Relaxed surfaces of SiO2 (P2)

Miller indices refer to the conventional cell with roughly a = 8.4 Å, b = 5.0 Å, c = 10.2 Å, beta = 114.4°. A slab's termination, or an adsorbate's site, needn't be the most stable one. Unless it was free, the lattice is the bulk crystal's, which may come from another functional.

A (001) slab (32 O and 16 Si atoms), relaxed in r2SCAN+rVV10 with the first 24 atoms held:
48
Lattice="5.0479 0 0 0 8.3375 0 0 0 31.2155" pbc="T T F"
Si 2.202 2.275 11.17
Si 4.725 0.647 11.52
O 0.707 1.888 11.634
O 2.586 3.733 11.727
O 3.226 1.184 11.761
Si 2.221 5.284 11.951
O 0.72 5.373 12.531
O 0.003 7.895 12.654
O 3.251 5.955 12.991
Si 4.773 6.422 13.249
O 0.017 6.45 14.822
Si 4.773 6.477 16.394
O 3.251 6.944 16.652
O 0.003 5.004 16.989
O 0.72 7.526 17.112
Si 2.221 7.615 17.692
O 2.586 0.828 17.916
O 3.226 3.378 17.882
O 0.707 2.674 18.009
Si 4.725 3.914 18.123
Si 2.202 2.287 18.473
O 2.319 6.814 19.092
O 4.872 4.562 19.589
O 2.319 2.31 20.085
Si 4.772 1.903 6.86
O 3.241 2.353 7.119
O 0.041 0.435 7.454
O 0.719 2.991 7.543
Si 2.22 3.061 8.157
O 3.236 7.15 8.33
O 2.602 4.607 8.353
O 0.716 6.439 8.468
Si 4.735 7.676 8.594
Si 2.214 6.06 8.934
O 2.297 2.258 9.548
O 4.871 0.008 10.043
O 2.331 6.075 10.538
Si 2.211 6.84 20.714
Si 4.736 5.209 21.064
O 0.71 6.458 21.154
O 2.606 8.301 21.245
O 3.234 5.742 21.288
Si 2.246 1.513 21.499
O 0.751 1.599 22.087
O 0.038 4.112 22.174
O 3.294 2.195 22.496
Si 4.808 2.655 22.834
O 0.038 2.681 24.414
